Relaxed surfaces of Cs3AgSn4 (P-4m2)

Miller indices refer to the conventional cell with roughly a = 7.0 Å, c = 6.8 Å. A slab's termination, or an adsorbate's site, needn't be the most stable one. Unless it was free, the lattice is the bulk crystal's, which may come from another functional.

A (111) slab (6 Ag, 18 Cs and 24 Sn atoms), relaxed in r2SCAN+rVV10 with the first 18 atoms held:
48
Lattice="9.8431 0 0 0.6949 17.4314 0 0 0 28.5492" pbc="T T F"
Ag 2.982 4.148 12.246
Ag 8.251 12.864 12.246
Sn 0.228 4.533 12.812
Sn 5.497 13.249 12.812
Cs 6.28 5.129 13.686
Cs 1.706 13.845 13.686
Sn 9.872 7.213 13.993
Sn 5.298 15.928 13.993
Cs 7.903 1.173 14.275
Cs 3.329 9.888 14.275
Sn 2.494 5.722 14.556
Sn 7.763 14.438 14.556
Cs 2.319 1.573 14.863
Cs 7.588 10.289 14.863
Sn 9.872 4.654 15.738
Sn 5.298 13.369 15.738
Ag 8.251 6.913 16.303
Ag 3.677 15.629 16.303
Ag 7.023 1.539 8.265
Sn 4.412 1.681 8.874
Sn 10.06 10.336 8.897
Cs 0.907 2.983 9.307
Cs 6.355 11.453 9.375
Sn 4.665 4.397 9.917
Sn 9.94 13.064 9.953
Cs 3.388 15.38 10.099
Cs 7.977 7.112 10.304
Sn 2.472 11.425 10.468
Sn 7.062 2.884 10.602
Cs 2.347 7.575 10.749
Cs 7.603 16.157 10.768
Sn 4.593 1.856 11.772
Sn 9.855 10.6 11.851
Sn 5.494 7.228 16.713
Sn 0.906 16.033 16.779
Cs 1.669 7.943 17.824
Cs 6.959 16.589 17.764
Sn 9.821 1.273 17.959
Sn 5.077 9.821 18.008
Cs 8.268 12.506 18.341
Cs 3.16 4.011 18.359
Sn 7.632 8.526 18.577
Sn 3.12 17.24 18.632
Cs 7.881 4.665 19.217
Cs 3.49 13.102 19.163
Sn 5.166 7.375 19.665
Sn 0.832 15.768 19.68
Ag 8.664 0.598 20.293

A (101) slab (3 Ag, 9 Cs and 12 Sn atoms), relaxed in r2SCAN+rVV10 with the first 8 atoms held:
24
Lattice="7.2016 0 0 0 9.8431 0 0 0 30.4236" pbc="T T F"
Cs 3.601 1.94 13.099
Ag 0 6.861 13.099
Sn 1.548 8.482 14.839
Sn 5.653 8.482 14.839
Sn 0 1.104 15.213
Cs 0 4.89 16.266
Cs 3.601 0.929 17.297
Sn 0 8.681 17.324
Cs 3.601 6.164 7.805
Ag 0 2.729 8.384
Sn 1.719 3.872 10.098
Sn 5.483 3.872 10.098
Sn 0 6.279 10.223
Cs 0 0.26 11.351
Sn 0 4.106 12.436
Cs 3.601 6.361 12.448
Ag 0 1.617 17.967
Cs 3.601 6.518 18.298
Sn 1.558 3.265 19.628
Sn 5.644 3.265 19.628
Sn 0 5.673 20.294
Cs 0 9.539 21.15
Sn 0 3.332 22.123
Cs 3.601 4.563 22.618

A (111) slab (3 Ag, 9 Cs and 12 Sn atoms), relaxed in r2SCAN+rVV10 with the first 8 atoms held:
24
Lattice="9.8431 0 0 4.5741 8.7157 0 0 0 27.9839" pbc="T T F"
Ag 7.556 4.568 12.246
Sn 5.935 2.309 12.812
Cs 8.219 7.944 13.686
Sn 3.47 3.377 13.993
Cs 12.478 7.543 14.275
Sn 5.935 4.867 14.556
Cs 9.527 2.784 14.863
Sn 5.736 2.188 15.738
Ag 11.729 6.945 8.234
Sn 10.326 4.723 8.793
Cs 7.525 2.235 9.272
Sn 8.077 6.201 9.902
Cs 2.67 1.567 10.36
Sn 10.549 7.602 10.57
Cs 4.255 5.579 10.845
Sn 10.297 4.926 11.706
Ag 2.938 1.762 16.247
Sn 5.923 8.176 16.618
Cs 3.589 5.092 17.874
Sn 8.729 0.284 18.002
Sn 1.248 1.926 18.532
Cs 7.771 4.36 18.46
Cs 4.844 0.24 19.066
Sn 5.722 7.907 19.567

A (212) slab (5 Ag, 15 Cs and 20 Sn atoms), relaxed in r2SCAN+rVV10 with the first 16 atoms held:
40
Lattice="9.8431 0 0 4.5741 15.2169 0 0 0 28.5256" pbc="T T F"
Cs 3.645 8.079 12.178
Cs 9.527 11.82 12.363
Sn 1.361 2.414 12.837
Cs 7.903 7.849 12.851
Sn 5.736 11.478 13.365
Sn 8.739 3.759 13.691
Sn 11.204 5.345 13.836
Ag 12.825 11.257 14.013
Cs 13.488 14.895 14.501
Cs 4.953 3.419 14.687
Sn 11.204 9.23 15.16
Cs 7.903 14.666 15.175
Sn 1.162 3.078 15.689
Sn 8.739 10.575 16.014
Sn 11.204 12.162 16.159
Ag 8.251 2.857 16.336
Sn 6.211 4.121 8.495
Sn 3.718 5.466 9.171
Cs 3.426 1.602 9.469
Sn 6.181 6.935 9.465
Ag 7.128 12.767 9.639
Cs 9.712 5.358 9.793
Cs 8.154 1.266 10.454
Sn 5.867 10.567 10.532
Sn 13.417 12.226 11.334
Sn 5.844 4.688 11.371
Ag 3.053 4.441 11.741
Sn 5.947 13.925 11.747
Cs 5.077 9.723 16.673
Cs 8.888 6.398 16.771
Sn 6.56 0.829 17.294
Cs 3.205 5.712 17.725
Sn 11.36 9.884 18.011
Sn 6.524 3.657 18.505
Sn 4.174 1.886 18.612
Ag 8.707 9.727 18.588
Cs 13.397 13.49 19.079
Cs 9.162 13.344 19.413
Cs 10.179 2.55 19.508
Sn 6.58 1.311 20.248

A (212) slab (5 Ag, 15 Cs and 20 Sn atoms), relaxed in r2SCAN+rVV10 with the first 16 atoms held:
40
Lattice="9.8431 0 0 4.5741 15.2169 0 0 0 28.5256" pbc="T T F"
Cs 3.645 8.079 12.178
Cs 9.527 11.82 12.363
Sn 1.361 2.414 12.837
Cs 7.903 7.849 12.851
Sn 5.736 11.478 13.365
Sn 8.739 3.759 13.691
Sn 11.204 5.345 13.836
Ag 12.825 11.257 14.013
Cs 13.488 14.895 14.501
Cs 4.953 3.419 14.687
Sn 11.204 9.23 15.16
Cs 7.903 14.666 15.175
Sn 1.162 3.078 15.689
Sn 8.739 10.575 16.014
Sn 11.204 12.162 16.159
Ag 8.251 2.857 16.336
Sn 6.186 4.034 8.517
Sn 3.713 5.433 9.147
Cs 3.376 1.558 9.466
Sn 6.174 6.885 9.455
Ag 7.143 12.763 9.62
Cs 9.706 5.315 9.798
Cs 8.133 1.216 10.488
Sn 5.848 10.593 10.534
Sn 13.404 12.241 11.338
Sn 5.845 4.652 11.369
Ag 3.049 4.431 11.733
Sn 5.953 13.908 11.735
Cs 8.881 6.424 16.801
Cs 5.046 9.854 16.752
Sn 6.595 0.813 17.315
Cs 3.207 5.752 17.714
Sn 11.282 9.877 18.016
Sn 6.531 3.659 18.504
Sn 4.177 1.904 18.552
Ag 8.609 9.779 18.609
Cs 13.246 13.373 19.282
Cs 9.069 13.363 19.377
Cs 10.174 2.47 19.484
Sn 6.539 1.321 20.258

A (113) slab (6 Ag, 18 Cs and 24 Sn atoms), relaxed in r2SCAN+rVV10 with the first 19 atoms held:
48
Lattice="10.1846 0 0 5.0923 16.6855 0 0 0 29.289" pbc="T T F"
Cs 7.638 2.108 12.464
Ag 10.185 16.071 12.597
Cs 12.731 13.348 12.73
Sn 3.997 9.45 12.908
Sn 11.28 4.001 13.166
Cs 5.092 5.397 13.621
Sn 11.28 6.792 14.075
Sn 3.997 1.344 14.333
Cs 7.638 14.131 14.511
Ag 5.092 11.408 14.645
Cs 7.638 8.686 14.778
Sn 9.09 4.787 14.956
Sn 11.28 16.024 15.214
Cs 10.185 0.734 15.668
Sn 6.187 2.13 16.123
Sn 14.182 13.367 16.381
Cs 12.731 9.468 16.559
Ag 10.185 6.746 16.692
Cs 2.546 4.023 16.826
Sn 8.868 15.159 8.34
Cs 7.631 11.33 8.397
Cs 4.611 14.316 9.003
Sn 10.955 13.225 9.137
Sn 11.172 16.026 9.944
Sn 4.118 10.578 10.205
Cs 2.639 6.98 10.293
Cs 2.731 1.387 10.517
Ag 10.077 4.373 10.777
Sn 6.207 8.62 11.133
Sn 8.936 14.084 11.086
Cs 10.225 10.165 11.612
Sn 6.23 11.426 12.069
Sn 8.92 6.238 12.353
Sn 8.95 16.62 16.927
Sn 6.115 11.371 17.37
Cs 10.13 12.615 17.556
Sn 6.286 14.242 18.03
Sn 9.006 8.732 18.259
Ag 4.95 1.849 18.517
Cs 7.905 4.775 18.794
Cs 12.593 15.913 18.94
Sn 3.781 12.077 19.039
Sn 11.274 6.826 19.311
Sn 11.092 9.633 20.133
Cs 4.715 8.395 20.339
Ag 5.124 13.953 20.432
Sn 9.057 7.674 21.027
Cs 7.783 11.376 20.995

A (112) slab (4 Ag, 12 Cs and 16 Sn atoms), relaxed in r2SCAN+rVV10 with the first 14 atoms held:
32
Lattice="10.1846 0 0 0 12.1963 0 0 0 27.6215" pbc="T T F"
Cs 7.638 3.946 11.822
Sn 1.095 5.931 12.196
Ag 5.092 1.285 12.41
Cs 5.092 7.383 12.41
Sn 1.095 8.835 12.624
Cs 7.638 10.82 12.998
Sn 3.997 3.507 13.793
Sn 9.09 7.006 13.828
Cs 2.546 11.89 14.623
Sn 6.187 1.679 14.998
Cs 0 3.131 15.212
Ag 0 9.229 15.212
Sn 6.187 4.583 15.425
Cs 2.546 6.567 15.8
Sn 3.899 11.898 8.297
Cs 2.577 8.334 8.924
Cs 9.693 11.312 9.001
Sn 5.936 10.087 9.47
Sn 6.135 0.793 9.826
Ag 10.063 5.858 9.783
Cs 2.771 2.905 10.04
Sn 8.924 7.966 11.041
Sn 3.88 11.276 11.2
Sn 8.973 11.434 16.421
Sn 3.832 2.548 16.58
Cs 7.863 7.609 17.582
Ag 4.97 4.656 17.838
Sn 1.043 9.721 17.795
Sn 0.844 0.427 18.152
Cs 4.601 11.398 18.621
Cs 7.67 2.18 18.698
Sn 8.991 10.813 19.325

A (212) slab (5 Ag, 15 Cs and 20 Sn atoms), relaxed in r2SCAN+rVV10 with the first 16 atoms held:
40
Lattice="9.8431 0 0 4.5741 15.2169 0 0 0 29.1731" pbc="T T F"
Cs 9.527 11.82 12.363
Sn 1.361 2.414 12.837
Cs 7.903 7.849 12.851
Sn 5.736 11.478 13.365
Sn 8.739 3.759 13.691
Sn 11.204 5.345 13.836
Ag 12.825 11.257 14.013
Cs 13.488 14.895 14.501
Cs 4.953 3.419 14.687
Sn 11.204 9.23 15.16
Cs 7.903 14.666 15.175
Sn 1.162 3.078 15.689
Sn 8.739 10.575 16.014
Sn 11.204 12.162 16.159
Ag 8.251 2.857 16.336
Cs 8.914 6.495 16.824
Sn 6.319 3.774 8.513
Sn 3.85 5.141 9.134
Sn 6.333 6.6 9.423
Cs 3.541 1.303 9.631
Cs 9.816 5.119 9.725
Cs 8.364 1.014 10.364
Sn 6.001 11.02 10.475
Sn 5.943 4.421 11.382
Sn 13.395 12.319 11.386
Cs 3.496 8.206 11.57
Sn 6.083 13.793 11.655
Ag 3.119 4.399 11.771
Cs 5.082 9.779 16.608
Sn 6.549 0.865 17.409
Cs 3.236 6.037 17.387
Sn 11.325 9.895 18.018
Sn 4.043 2.091 18.244
Sn 6.476 3.739 18.494
Ag 8.646 9.748 18.602
Cs 13.444 13.424 19.011
Cs 9.15 13.282 19.364
Cs 10.277 2.803 19.516
Sn 6.802 1.455 20.272
Ag 4.171 1.437 20.854

A (212) slab (5 Ag, 15 Cs and 20 Sn atoms), relaxed in r2SCAN+rVV10 with the first 16 atoms held:
40
Lattice="9.8431 0 0 4.5741 15.2169 0 0 0 29.1731" pbc="T T F"
Cs 9.527 11.82 12.363
Sn 1.361 2.414 12.837
Cs 7.903 7.849 12.851
Sn 5.736 11.478 13.365
Sn 8.739 3.759 13.691
Sn 11.204 5.345 13.836
Ag 12.825 11.257 14.013
Cs 13.488 14.895 14.501
Cs 4.953 3.419 14.687
Sn 11.204 9.23 15.16
Cs 7.903 14.666 15.175
Sn 1.162 3.078 15.689
Sn 8.739 10.575 16.014
Sn 11.204 12.162 16.159
Ag 8.251 2.857 16.336
Cs 8.914 6.495 16.824
Sn 6.276 3.752 8.518
Sn 3.819 5.148 9.115
Sn 6.299 6.608 9.406
Cs 3.491 1.29 9.614
Cs 9.787 5.113 9.739
Cs 8.342 1.001 10.386
Sn 6 11.015 10.473
Sn 5.922 4.436 11.37
Sn 13.392 12.315 11.386
Cs 3.474 8.222 11.581
Sn 6.085 13.786 11.645
Ag 3.104 4.403 11.761
Cs 5.064 9.881 16.67
Sn 6.576 0.856 17.427
Cs 3.242 6.061 17.398
Sn 11.28 9.889 18.023
Sn 4.074 2.104 18.249
Sn 6.497 3.751 18.493
Ag 8.594 9.759 18.609
Cs 13.317 13.337 19.204
Cs 9.066 13.295 19.31
Cs 10.282 2.736 19.507
Sn 6.778 1.477 20.289
Ag 4.143 1.427 20.857

A (102) slab (4 Ag, 12 Cs and 16 Sn atoms), relaxed in r2SCAN+rVV10 with the first 10 atoms held:
32
Lattice="7.2016 0 0 0 15.8895 0 0 0 27.9288" pbc="T T F"
Ag 0 4.25 12.117
Sn 0 14.011 12.349
Cs 3.601 8.931 13.637
Sn 0 11.204 13.657
Sn 1.548 5.254 14.272
Sn 5.653 5.254 14.272
Cs 3.601 13.201 14.276
Cs 0 1.397 14.519
Ag 0 13.612 15.158
Sn 0 7.483 15.39
Sn 1.527 2.296 8.292
Sn 5.675 2.296 8.292
Cs 3.601 10.078 8.267
Cs 0 14.626 8.361
Ag 0 10.953 9.243
Sn 0 4.572 9.265
Sn 0 1.82 10.79
Cs 3.601 15.759 10.774
Cs 3.601 4.271 10.945
Sn 1.634 11.813 11.285
Sn 5.567 11.813 11.285
Cs 0 7.869 11.366
Sn 0 4.4 16.653
Cs 3.601 2.189 16.941
Sn 1.572 14.628 17.226
Sn 5.629 14.628 17.226
Cs 3.601 6.376 17.407
Cs 0 10.851 17.648
Ag 0 6.763 17.996
Sn 0 0.882 18.493
Sn 0 14.017 19.624
Cs 3.601 15.109 20.487
